Relaxed point defects in C2N9B9 (Pm)

Each is one defect in a periodic cell, named by the atoms that it adds and removes. Nearby atoms may have rearranged, and its site needn't be the most stable one. Unless it was free, the lattice is the bulk crystal's, which may come from another functional.

One interstitial N atom (B81C18N82, charge -3), loosely relaxed in r2SCAN+rVV10:
181
Lattice="-4.3483 0 9.8028 11.5288 0 3.2431 0 12.4888 0" pbc="T T T"
N 7.889 3.729 2.362
N -0.758 3.765 2.811
N 10.163 2.449 3.039
B -0.038 2.555 3.023
B 6.516 3.739 2.97
B -0.044 4.98 3.009
N 10.136 4.973 3.016
C 10.831 1.244 3.13
N 1.418 2.523 3.144
N 1.422 4.999 3.122
N -0.743 6.245 3.133
B 10.808 6.215 3.123
C -0.073 0.017 3.237
N 1.357 0.009 3.249
C 10.114 0.015 3.211
C -0.769 1.232 3.167
B 2.105 1.266 3.224
B 4.314 2.503 3.23
N 5.751 2.506 3.179
B 2.152 3.758 3.152
N 3.595 3.753 3.204
B 4.344 4.989 3.227
N 5.782 4.987 3.183
B 2.156 6.234 3.203
B -0.018 7.472 3.21
N 1.435 7.486 3.217
N 10.098 7.498 3.233
B 10.812 8.754 3.247
C 10.818 11.291 3.241
B 4.297 0.012 3.288
N 5.739 0.009 3.31
B 8.602 0.051 3.316
N 3.561 1.253 3.267
B 6.486 1.267 3.296
N 3.607 6.24 3.256
B 6.526 6.228 3.291
B 4.337 7.487 3.278
N 5.779 7.489 3.301
B 8.65 7.451 3.314
N -0.727 8.727 3.285
B 2.159 8.731 3.258
N 3.601 8.737 3.274
B 6.494 8.745 3.317
N 7.941 8.744 3.311
B -0.004 9.969 3.289
N 1.438 9.978 3.276
B 4.304 9.998 3.293
N 5.747 9.994 3.315
B 8.649 10.02 3.297
N 10.111 10.046 3.269
B 2.111 11.248 3.268
B 6.465 11.25 3.322
C -0.755 11.268 3.299
N 3.565 11.251 3.282
N 7.902 11.255 3.311
N 7.905 1.292 3.376
B 8.635 2.662 3.363
B 8.647 4.786 3.351
N 7.949 6.2 3.375
N 8.539 3.724 4.466
B 9.201 3.733 5.851
C -1.507 0 6.522
N -0.085 0 6.533
C -2.198 1.221 6.504
C 9.34 1.226 6.5
B 0.668 1.252 6.522
N 8.642 2.415 6.528
B -1.447 2.526 6.472
N -0.011 2.512 6.486
N 2.148 3.75 6.545
N -2.171 3.758 6.469
B 0.713 3.753 6.498
B -1.457 4.999 6.464
N -0.011 4.998 6.473
N 8.627 5.005 6.544
N -2.178 6.242 6.492
B 0.713 6.239 6.507
N 2.155 6.241 6.541
B 9.335 6.229 6.505
B -1.459 7.479 6.511
N -0.014 7.485 6.509
N -2.174 8.726 6.534
B 0.707 8.73 6.532
N 2.145 8.735 6.539
B -1.45 9.964 6.541
N -0.014 9.974 6.542
B 0.663 11.239 6.539
N 2.112 11.243 6.546
C -2.201 11.265 6.541
B 2.839 0 6.569
N 2.115 1.243 6.554
B 5.004 1.248 6.624
N 6.433 1.239 6.636
B 2.855 2.495 6.582
N 4.291 2.495 6.616
B 7.207 2.462 6.605
B 5.049 3.736 6.646
B 2.883 4.991 6.577
N 4.318 4.992 6.616
B 7.211 4.992 6.617
B 5.041 6.241 6.626
N 6.472 6.251 6.649
B 2.875 7.489 6.56
N 4.314 7.495 6.586
B 7.196 7.498 6.61
N 8.633 7.517 6.592
B 5.031 8.748 6.582
N 6.477 8.757 6.589
B 9.363 8.761 6.562
B 2.845 9.993 6.553
N 4.286 9.989 6.565
B 7.196 10.016 6.583
N 8.654 10.041 6.574
B 5.002 11.238 6.585
N 6.436 11.233 6.589
C 9.365 11.276 6.556
N 4.277 12.484 6.593
B 7.146 12.486 6.607
C 8.648 12.478 6.566
N 6.481 3.73 6.663
N -3.571 3.761 9.601
C -3.625 1.225 9.706
B -2.865 2.523 9.675
N -1.431 2.511 9.74
B -2.876 5.006 9.666
N -1.431 5.002 9.72
N -3.608 6.243 9.686
B -2.898 7.481 9.748
C -2.947 0.002 9.767
B 1.405 -0.001 9.818
C 7.21 0.001 9.789
B -0.761 1.248 9.778
N 0.681 1.238 9.809
C 7.922 1.219 9.771
N 7.217 2.443 9.793
B 7.92 3.724 9.755
B -0.705 3.755 9.776
N 7.196 4.978 9.782
B -0.715 6.246 9.753
N 0.722 6.248 9.784
B 7.904 6.235 9.768
N -1.449 7.49 9.753
B 1.441 7.492 9.802
N 2.879 7.498 9.821
B 5.748 7.488 9.845
N 7.193 7.505 9.8
N -3.621 8.726 9.784
B -0.732 8.735 9.783
N 0.707 8.739 9.782
B 3.593 8.746 9.814
N 5.042 8.755 9.816
B 7.917 8.759 9.795
B -2.899 9.967 9.801
N -1.458 9.976 9.797
B 1.408 9.994 9.795
N 2.851 9.99 9.793
B 5.753 10.017 9.814
N 7.214 10.042 9.8
B -0.776 11.238 9.796
N 0.673 11.241 9.794
B 3.563 11.241 9.819
N 5.001 11.237 9.818
C -3.645 11.267 9.798
C 7.921 11.278 9.789
N -1.521 12.487 9.788
N 2.843 12.484 9.829
B 5.701 0.009 9.854
N 5.002 1.247 9.916
B 3.556 1.263 9.942
B 1.435 2.489 9.914
B 5.746 2.489 9.938
N 0.721 3.751 9.88
B 1.465 4.998 9.904
B 5.748 4.966 9.936
B 3.592 6.228 9.937
N 5.04 6.243 9.911
N 2.846 2.48 10.052
N 5.056 3.73 10.061
N 2.874 5.009 10.051
B 3.592 3.737 10.553
B 6.516 3.728 12.838

One interstitial N atom (B81C18N82, charge -2, atomic moments summing to 0.7 μB), loosely relaxed in r2SCAN+rVV10:
181
Lattice="-4.3483 0 9.8028 11.5288 0 3.2431 0 12.4888 0" pbc="T T T"
N 7.883 3.73 2.396
B 6.47 3.738 2.896
N -0.742 3.763 2.866
N 10.166 2.451 3.024
B -0.034 4.987 3.042
N 10.138 4.971 3.001
C 10.832 1.233 3.141
B -0.027 2.545 3.055
N 5.746 2.504 3.131
N 1.425 4.999 3.143
N 5.777 4.986 3.138
N -0.741 6.245 3.143
B 10.809 6.224 3.127
C -0.072 0.01 3.244
C 10.11 0.015 3.234
C -0.766 1.227 3.175
B 2.106 1.26 3.235
N 1.422 2.518 3.167
B 4.304 2.5 3.211
B 2.15 3.757 3.167
N 3.593 3.752 3.194
B 4.334 4.989 3.21
B 2.155 6.237 3.213
B -0.017 7.476 3.218
N 1.434 7.486 3.225
N 10.097 7.498 3.25
N 1.356 0.007 3.258
B 4.293 0.009 3.287
N 5.737 0.01 3.304
B 8.599 0.046 3.333
N 3.561 1.253 3.265
B 6.48 1.263 3.273
B 8.645 2.624 3.304
B 8.654 4.828 3.298
N 3.605 6.237 3.253
B 6.52 6.23 3.272
B 4.332 7.485 3.276
N 5.777 7.485 3.296
B 8.651 7.457 3.328
N -0.728 8.728 3.286
B 2.159 8.73 3.265
N 3.602 8.735 3.28
B 6.492 8.743 3.325
N 7.94 8.743 3.325
B 10.812 8.757 3.262
B -0.001 9.966 3.294
N 1.439 9.977 3.283
B 4.304 9.996 3.301
N 5.749 9.992 3.324
B 8.65 10.019 3.313
N 10.11 10.048 3.288
B 2.113 11.246 3.277
N 3.566 11.248 3.289
B 6.463 11.249 3.329
C -0.755 11.265 3.301
N 7.9 11.255 3.324
C 10.818 11.29 3.261
N 7.901 1.297 3.378
N 7.946 6.197 3.378
N 8.735 3.718 4.458
B 9.257 3.727 5.946
C -1.509 0.002 6.526
N -0.088 0 6.539
C -2.202 1.223 6.503
C 9.347 1.217 6.499
B 0.665 1.252 6.524
N 8.642 2.414 6.528
B -1.448 2.526 6.468
N -0.012 2.513 6.483
N 2.149 3.75 6.537
N -2.172 3.759 6.458
B 0.713 3.754 6.492
B -1.457 5.001 6.455
N -0.012 4.999 6.465
N 8.625 5.003 6.53
N -2.181 6.243 6.479
B 0.711 6.241 6.503
N 2.154 6.241 6.54
B 9.338 6.235 6.502
B -1.46 7.481 6.505
N -0.016 7.486 6.506
N -2.177 8.727 6.533
B 0.704 8.731 6.535
N 2.142 8.735 6.546
B -1.453 9.964 6.544
N -0.017 9.975 6.546
B 0.661 11.239 6.546
C -2.202 11.267 6.546
B 2.837 0.001 6.576
N 2.113 1.244 6.557
B 5.003 1.246 6.622
N 6.434 1.237 6.637
B 2.853 2.495 6.575
N 4.293 2.495 6.6
B 7.205 2.455 6.604
B 5.046 3.736 6.612
N 6.487 3.729 6.602
B 2.882 4.992 6.568
N 4.32 4.991 6.598
B 7.207 4.996 6.607
B 5.038 6.243 6.62
N 6.472 6.251 6.643
B 2.872 7.49 6.562
N 4.312 7.495 6.589
B 7.194 7.499 6.609
N 8.633 7.515 6.586
B 5.029 8.748 6.59
N 6.476 8.757 6.594
B 9.363 8.762 6.562
B 2.842 9.993 6.562
N 4.284 9.989 6.575
B 7.195 10.014 6.588
N 8.655 10.041 6.575
N 2.11 11.244 6.555
B 5 11.236 6.595
N 6.435 11.232 6.595
C 9.366 11.274 6.557
N 4.277 12.484 6.599
B 7.146 12.482 6.611
C 8.649 12.478 6.562
N -3.569 3.762 9.582
C -3.63 1.229 9.71
B -2.862 2.523 9.668
N -1.431 2.512 9.737
B 7.92 3.725 9.744
B -2.873 5.01 9.653
N -1.432 5.004 9.712
N -3.612 6.243 9.681
B -0.717 6.249 9.747
B -2.901 7.483 9.748
C -2.952 0.003 9.776
N -1.53 0.001 9.793
C 7.209 0 9.787
B -0.763 1.246 9.777
N 0.679 1.239 9.807
C 7.919 1.217 9.766
N 7.216 2.445 9.781
B -0.706 3.757 9.768
N 7.192 4.979 9.767
N 0.72 6.25 9.78
B 7.902 6.238 9.757
N -1.454 7.491 9.752
B 1.437 7.496 9.804
N 2.875 7.498 9.827
B 5.746 7.491 9.844
N 7.19 7.507 9.797
N -3.624 8.726 9.793
B -0.736 8.736 9.785
N 0.701 8.741 9.788
B 3.588 8.748 9.821
N 5.037 8.756 9.823
B 7.915 8.761 9.794
B -2.9 9.965 9.81
N -1.462 9.977 9.803
B 1.405 9.996 9.803
N 2.847 9.991 9.804
B 5.748 10.017 9.82
N 7.209 10.043 9.804
B -0.781 11.241 9.802
N 0.667 11.242 9.801
B 3.56 11.242 9.825
N 4.998 11.239 9.825
C -3.648 11.268 9.812
C 7.92 11.277 9.792
B 1.401 12.487 9.82
N 2.84 12.486 9.834
B 5.7 0.008 9.852
N 4.999 1.248 9.914
B 3.555 1.261 9.942
B 1.431 2.489 9.908
B 5.747 2.486 9.929
N 0.721 3.752 9.874
B 1.461 5.002 9.899
B 5.746 4.97 9.925
B 3.59 6.232 9.938
N 5.037 6.244 9.91
N 2.844 2.482 10.057
N 5.058 3.731 10.061
N 2.872 5.009 10.059
B 3.594 3.737 10.524
B 6.528 3.728 12.808

B in place of one N atom (B82C18N80, charge +2), loosely relaxed in r2SCAN+rVV10:
180
Lattice="-4.3483 0 9.8028 11.5288 0 3.2431 0 12.4888 0" pbc="T T T"
C 10.862 1.242 3.247
B 0.013 2.544 3.229
N 1.447 2.53 3.217
B 4.309 2.51 3.217
N 5.755 2.513 3.218
N 10.134 2.453 3.227
N 7.947 3.745 3.229
N -0.715 3.779 3.18
B 2.171 3.774 3.177
N 3.609 3.767 3.162
B 6.494 3.753 3.215
B 10.784 3.752 3.211
B 0.004 5.025 3.171
N 1.448 5.019 3.151
B 4.338 5.013 3.181
N 5.781 5.008 3.192
B 8.639 5.01 3.244
N 10.079 5.001 3.239
N -0.721 6.264 3.19
B 2.174 6.265 3.192
N 3.617 6.262 3.191
B 6.493 6.264 3.232
N 7.934 6.266 3.244
B 10.788 6.265 3.239
B 0.004 7.504 3.237
N 1.447 7.507 3.231
C -0.046 0.018 3.333
N 1.372 0.018 3.334
B 4.302 0.019 3.305
N 5.748 0.019 3.3
B 8.624 0.024 3.323
C 10.15 0.023 3.305
C -0.742 1.242 3.3
B 2.126 1.267 3.273
N 3.574 1.262 3.264
B 6.466 1.266 3.273
N 7.912 1.265 3.281
B 8.656 2.483 3.255
B 4.336 7.513 3.251
N 5.779 7.515 3.253
B 8.648 7.522 3.279
N 10.091 7.528 3.278
N -0.717 8.747 3.285
B 2.172 8.752 3.296
N 3.609 8.757 3.295
B 6.492 8.771 3.296
N 7.944 8.779 3.297
B 10.825 8.774 3.323
B 0.012 9.98 3.333
N 1.446 9.993 3.341
B 4.311 10.014 3.325
N 5.757 10.014 3.318
B 8.658 10.037 3.326
N 10.128 10.067 3.338
C -0.742 11.284 3.349
B 2.127 11.255 3.344
N 3.576 11.264 3.33
B 6.471 11.261 3.323
N 7.919 11.263 3.326
C 10.841 11.283 3.357
B -1.451 5.027 6.331
N -0.01 5.013 6.334
N -2.18 3.775 6.354
B 0.727 3.78 6.37
N 2.156 3.766 6.401
B 2.891 5.014 6.421
N -2.178 6.258 6.398
B 0.724 6.261 6.399
N 2.163 6.258 6.429
C 9.379 1.232 6.536
N 2.12 1.26 6.542
B 5.014 1.265 6.537
N 6.452 1.267 6.539
N -0.008 2.529 6.462
B 2.861 2.512 6.473
N 4.3 2.513 6.492
B 7.208 2.488 6.502
N 8.67 2.463 6.496
B -1.43 2.573 6.495
N 6.495 3.749 6.483
B 9.378 3.745 6.457
B 5.045 3.755 6.473
N 4.33 5.009 6.453
B 7.209 5.006 6.475
N 8.65 4.998 6.455
B 5.051 6.261 6.483
N 6.493 6.26 6.49
B 9.365 6.264 6.46
B -1.446 7.499 6.46
N -0.007 7.5 6.456
B 2.888 7.507 6.494
N 4.329 7.51 6.509
B 7.208 7.518 6.51
N 8.649 7.527 6.496
N -2.164 8.745 6.543
B 0.723 8.741 6.538
N 2.155 8.75 6.543
B 5.044 8.765 6.545
N 6.494 8.773 6.544
B 9.377 8.781 6.529
B 2.852 0.012 6.582
N 4.29 0.016 6.574
B 7.158 0.017 6.558
C 8.666 0.018 6.551
B 0.688 1.267 6.575
B -1.429 9.976 6.605
N -0.002 9.987 6.611
B 2.86 10.005 6.58
N 4.301 10.006 6.576
B 7.207 10.035 6.557
N 8.669 10.063 6.556
B 0.685 11.24 6.64
N 2.123 11.259 6.609
B 5.013 11.254 6.579
N 6.452 11.257 6.574
C 9.379 11.292 6.57
N -0.079 0.016 6.707
C -2.176 11.294 6.692
C -1.467 0.004 6.786
C -2.167 1.294 7
B -1.729 1.952 8.536
B -0.714 1.001 9.416
B -0.783 3.788 9.372
B -2.961 2.609 9.489
N 0.624 3.654 9.485
N -1.51 4.974 9.502
B 1.383 2.408 9.609
N -3.661 3.79 9.644
B 1.395 4.939 9.605
B -2.95 5.038 9.62
B -0.743 6.219 9.646
N 0.684 1.144 9.66
N 2.819 2.457 9.721
B 3.567 3.703 9.716
B 7.916 3.746 9.735
N 2.838 4.944 9.672
N 7.187 4.984 9.73
N 0.69 6.188 9.652
B 3.578 6.205 9.734
N -3.645 6.259 9.734
B 7.91 6.254 9.707
C -3.56 1.223 9.806
B 3.549 1.216 9.823
N 4.993 1.242 9.848
B 5.732 2.467 9.825
N 5.022 3.717 9.76
B 5.739 4.978 9.752
N 5.025 6.226 9.757
N -1.465 7.446 9.775
B 1.433 7.442 9.766
B -2.905 7.485 9.803
N 2.873 7.456 9.768
B 5.752 7.487 9.792
N 7.198 7.515 9.776
B 3.598 8.715 9.832
N 5.051 8.744 9.833
B 7.936 8.769 9.816
B 5.704 0.001 9.873
C 7.224 0.034 9.916
N 7.211 2.455 9.888
N -3.618 8.724 9.89
B -0.724 8.676 9.894
N 0.709 8.678 9.864
B 1.424 9.93 9.918
N 2.864 9.95 9.884
B 5.76 10.012 9.865
N 7.238 10.072 9.884
B 3.575 11.201 9.894
N 5.015 11.23 9.875
C 7.934 11.291 9.934
C -2.899 12.448 9.899
N -1.49 12.386 9.929
B 1.422 12.41 9.877
N 2.854 12.446 9.89
C 7.903 1.253 9.999
B -2.875 9.939 9.983
N -1.446 9.909 10.011
B -0.744 11.146 10.018
N 0.696 11.174 9.963
C -3.624 11.259 9.975

B in place of one N atom (B82C18N80, charge -2), loosely relaxed in r2SCAN+rVV10:
180
Lattice="-4.3483 0 9.8028 11.5288 0 3.2431 0 12.4888 0" pbc="T T T"
C 10.107 0 3.239
C 10.82 1.214 3.242
N 10.113 2.444 3.242
B 10.816 3.728 3.228
N -0.708 3.76 3.214
B 0.002 5.005 3.223
N 1.45 5.001 3.236
N 10.09 4.981 3.246
N -0.715 6.245 3.215
B 10.804 6.242 3.23
N 10.09 7.508 3.246
B 10.816 8.761 3.246
C -0.052 0.002 3.293
N 1.371 0.001 3.296
B 4.297 0.002 3.275
N 5.74 0.001 3.264
B 8.602 0.001 3.261
C -0.744 1.224 3.287
N 3.572 1.245 3.276
B 2.123 1.252 3.283
B 6.462 1.252 3.275
N 7.899 1.25 3.259
B 0.009 2.529 3.259
N 1.448 2.514 3.269
B 4.308 2.497 3.284
N 5.75 2.498 3.28
B 8.654 2.474 3.26
B 6.493 3.741 3.299
N 7.94 3.731 3.271
B 2.169 3.757 3.263
N 3.607 3.752 3.274
B 4.338 4.996 3.285
N 5.777 4.994 3.287
B 8.652 4.988 3.274
B 2.171 6.244 3.256
N 3.615 6.245 3.269
B 6.498 6.243 3.299
N 7.937 6.245 3.272
B 0 7.481 3.25
N 1.447 7.489 3.253
B 4.336 7.493 3.278
N 5.777 7.496 3.276
B 8.651 7.498 3.264
N -0.717 8.728 3.275
B 2.167 8.734 3.272
N 3.605 8.738 3.266
B 6.49 8.749 3.273
N 7.938 8.757 3.261
B 0.005 9.964 3.291
N 1.444 9.977 3.284
B 4.304 9.995 3.27
N 5.748 9.993 3.261
B 8.651 10.016 3.259
N 10.11 10.044 3.251
B 2.121 11.24 3.285
N 3.572 11.246 3.269
B 6.46 11.24 3.265
N 7.898 11.239 3.256
C -0.745 11.267 3.296
C 10.819 11.276 3.251
B 2.856 -0.001 6.516
B 7.159 0.003 6.488
C 8.667 0.002 6.501
N 2.131 1.241 6.531
N 6.454 1.243 6.455
C 9.373 1.225 6.523
B 5.019 1.251 6.474
N 8.67 2.447 6.531
B 2.867 2.496 6.52
N 4.303 2.493 6.474
B 7.195 2.489 6.514
N -2.143 3.741 6.487
B 5.071 3.737 6.525
B 9.372 3.749 6.517
N 2.165 3.752 6.543
B -1.456 5.006 6.492
N 0.002 5.001 6.544
B 2.904 4.996 6.545
N 2.172 6.245 6.535
B 5.077 6.247 6.527
B 9.357 6.222 6.521
N -2.149 6.267 6.492
B 2.895 7.493 6.512
N 4.33 7.5 6.47
B 7.197 7.483 6.525
N 8.65 7.506 6.544
N 2.164 8.742 6.522
B 5.049 8.748 6.476
N 6.494 8.761 6.465
B 9.37 8.752 6.531
B 2.864 9.996 6.511
N 4.305 9.993 6.478
B 7.206 10.014 6.489
N 8.669 10.043 6.51
N 2.128 11.245 6.528
B 5.017 11.239 6.482
N 6.455 11.239 6.474
C 9.375 11.276 6.519
N 4.296 12.486 6.481
C -2.188 1.214 6.562
B 0.683 1.249 6.57
B -1.429 2.523 6.563
N 0.011 2.507 6.59
N 6.492 3.72 6.553
B 0.726 3.757 6.561
N 4.337 4.994 6.55
N 8.663 4.98 6.561
B 0.727 6.244 6.55
N 6.49 6.256 6.559
B -1.437 7.488 6.56
N 0.012 7.496 6.57
N -2.162 8.737 6.569
B 0.727 8.737 6.559
B -1.438 9.965 6.579
N 0.002 9.979 6.575
B 0.678 11.24 6.562
C -2.192 11.263 6.58
C -1.498 12.487 6.577
N -0.073 12.487 6.583
B 7.209 4.987 7.059
B 7.19 4.981 8.913
B 7.948 3.689 9.459
B 5.706 4.989 9.473
B 7.932 6.284 9.465
N 7.226 2.408 9.695
B 5.758 2.479 9.725
N 5.003 3.719 9.749
N 5 6.256 9.748
B 5.754 7.493 9.735
N 7.197 7.544 9.719
C -2.959 0 9.82
N -1.541 -0.001 9.834
B 1.39 0.002 9.815
C -3.652 1.223 9.809
N 0.657 1.241 9.823
N 4.995 1.245 9.774
C 7.925 1.201 9.774
B -0.79 1.25 9.822
B 3.558 1.251 9.804
B -2.901 2.528 9.794
N -1.467 2.513 9.815
B 1.392 2.493 9.831
N 2.828 2.489 9.834
N 0.689 3.75 9.828
B 3.579 3.733 9.824
N -3.627 3.76 9.781
B -0.745 3.757 9.809
B -2.911 5.005 9.772
N -1.469 5.001 9.793
B 1.423 4.996 9.833
N 2.854 4.993 9.837
N -3.633 6.245 9.782
B -0.744 6.244 9.804
N 0.696 6.246 9.824
B 3.583 6.25 9.824
B -2.91 7.483 9.79
N -1.468 7.49 9.804
B 1.419 7.496 9.829
N 2.853 7.504 9.838
N -3.627 8.729 9.805
B -0.746 8.734 9.817
N 0.689 8.741 9.819
B 3.584 8.749 9.81
N 5.03 8.761 9.789
B 7.923 8.77 9.793
B -2.9 9.963 9.82
N -1.467 9.979 9.829
B 1.397 9.994 9.814
N 2.838 9.994 9.802
B 5.753 10.015 9.792
N 7.214 10.051 9.805
B -0.785 11.24 9.825
N 0.663 11.246 9.816
B 3.556 11.239 9.794
N 4.992 11.237 9.785
C -3.653 11.266 9.823
C 7.927 11.273 9.807
N 2.831 12.487 9.801
B 5.704 12.487 9.784
C 7.212 12.477 9.781

B in place of one N atom (B82C18N80, charge +1, atomic moments summing to 0.7 μB), loosely relaxed in r2SCAN+rVV10:
180
Lattice="-4.3483 0 9.8028 11.5288 0 3.2431 0 12.4888 0" pbc="T T T"
N 3.604 3.751 3.149
N 1.442 5.005 3.136
B 0.011 2.533 3.232
N 1.443 2.517 3.208
B 4.304 2.493 3.207
N 5.748 2.494 3.221
B 6.488 3.734 3.215
N 7.939 3.722 3.244
B 10.793 3.72 3.23
N -0.718 3.768 3.181
B 2.167 3.759 3.159
B 0 5.013 3.161
B 4.332 4.995 3.165
N 5.775 4.99 3.185
B 8.641 4.982 3.249
N 10.082 4.974 3.242
B 2.169 6.248 3.175
N 3.612 6.246 3.178
B 6.492 6.241 3.225
N 7.934 6.24 3.242
B 10.799 6.234 3.225
N -0.725 6.254 3.181
B 0.001 7.493 3.23
N 1.443 7.493 3.222
B 4.333 7.493 3.24
N 5.776 7.493 3.247
C -0.048 0.009 3.346
N 1.37 0.005 3.34
B 4.295 0.001 3.304
C -0.743 1.232 3.316
N 3.57 1.245 3.261
B 6.457 1.245 3.282
N 7.898 1.242 3.306
C 10.83 1.201 3.318
B 2.122 1.254 3.268
N 10.116 2.43 3.282
B 8.649 2.46 3.285
B 8.65 7.493 3.274
N 10.093 7.498 3.268
N -0.719 8.736 3.288
B 2.166 8.736 3.289
N 3.603 8.736 3.289
B 6.49 8.748 3.293
N 7.941 8.75 3.298
B 10.823 8.749 3.311
B 0.009 9.97 3.339
N 1.442 9.979 3.343
B 4.304 9.993 3.321
N 5.748 9.989 3.319
B 8.652 10.01 3.331
N 10.116 10.033 3.342
B 2.123 11.241 3.344
N 3.571 11.245 3.332
B 6.461 11.236 3.328
N 7.903 11.235 3.337
N 5.739 12.485 3.308
B 8.607 12.484 3.347
C 10.12 12.472 3.345
C -0.743 11.275 3.366
C 10.829 11.257 3.368
N -2.18 3.793 6.34
B 0.731 3.786 6.324
B -1.454 5.041 6.308
N -0.009 5.024 6.301
N 0.006 2.537 6.397
N 2.163 3.774 6.356
B 2.892 5.021 6.4
N 4.332 5.014 6.444
N -2.178 6.279 6.37
B 0.721 6.27 6.384
N 2.163 6.266 6.415
B -1.448 7.518 6.449
N -0.007 7.514 6.448
N 2.129 1.269 6.525
B 5.016 1.269 6.547
B 2.865 2.52 6.451
N 4.305 2.517 6.485
B 7.21 2.486 6.521
N 8.67 2.457 6.515
N 6.496 3.747 6.49
B 9.376 3.738 6.468
B 5.047 3.759 6.471
B 7.208 5.004 6.481
N 8.648 4.993 6.458
B 5.051 6.265 6.484
N 6.492 6.261 6.492
B 9.363 6.257 6.458
B 2.886 7.514 6.494
N 4.327 7.514 6.51
B 7.207 7.517 6.515
N 8.647 7.521 6.497
N -2.161 8.767 6.543
B 0.721 8.754 6.543
N 2.155 8.759 6.549
B 9.375 8.774 6.535
B 2.856 0.022 6.584
N 4.295 0.02 6.584
B 7.16 0.016 6.584
C 8.666 0.012 6.578
C 9.379 1.225 6.559
B 0.691 1.285 6.556
N 6.455 1.266 6.56
B -1.415 2.602 6.577
B 5.043 8.768 6.553
N 6.493 8.773 6.552
B -1.428 10 6.622
N 0.001 10.003 6.625
B 2.861 10.013 6.589
N 4.302 10.01 6.585
B 7.209 10.032 6.573
N 8.669 10.056 6.573
N 2.127 11.268 6.616
B 5.016 11.257 6.594
N 6.455 11.255 6.593
C 9.38 11.286 6.592
N -0.069 0.035 6.728
C -2.169 11.321 6.723
B 0.687 11.257 6.658
C -1.46 0.038 6.829
C -2.15 1.319 7.053
B -1.576 2.181 8.584
B -0.773 3.742 9.148
B -0.733 1.061 9.445
N 0.658 3.688 9.4
N -1.486 4.962 9.397
B -2.994 2.529 9.476
B 1.386 2.443 9.59
N -3.653 3.755 9.633
B 1.404 4.949 9.569
B -2.924 4.998 9.561
B -0.743 6.202 9.596
N 0.698 6.203 9.616
N 0.681 1.174 9.695
N 2.83 2.477 9.723
B 3.575 3.723 9.72
B 7.926 3.763 9.75
N 2.853 4.968 9.669
N 7.191 5.003 9.73
N -3.635 6.228 9.704
B 3.585 6.225 9.738
B 7.911 6.273 9.699
C -3.627 1.198 9.844
B 3.553 1.237 9.841
N 5.032 3.734 9.774
B 5.746 4.996 9.762
N 5.033 6.247 9.765
N -1.459 7.44 9.751
B -2.901 7.461 9.775
B 1.431 7.454 9.75
N 2.875 7.475 9.768
B 5.756 7.509 9.799
N 7.201 7.536 9.773
N 0.706 8.693 9.849
B 3.597 8.734 9.837
N 5.051 8.765 9.841
B 7.937 8.792 9.822
B 5.716 0.021 9.908
N 4.999 1.26 9.879
B 5.745 2.484 9.859
N 7.222 2.475 9.93
N -3.619 8.702 9.87
B -0.731 8.68 9.868
B 1.417 9.95 9.907
N 2.861 9.971 9.886
B 5.765 10.033 9.882
N 7.24 10.091 9.9
N 0.686 11.194 9.948
B 3.575 11.224 9.902
N 5.018 11.251 9.89
N -1.511 12.409 9.903
B 1.412 12.438 9.885
C -2.93 12.45 9.894
N 2.851 12.467 9.899
C 7.236 0.054 9.959
B -2.885 9.929 9.951
N -1.453 9.917 9.973
C -3.637 11.242 9.961
B -0.762 11.169 9.98
C 7.943 11.314 9.966
C 7.925 1.275 10.062
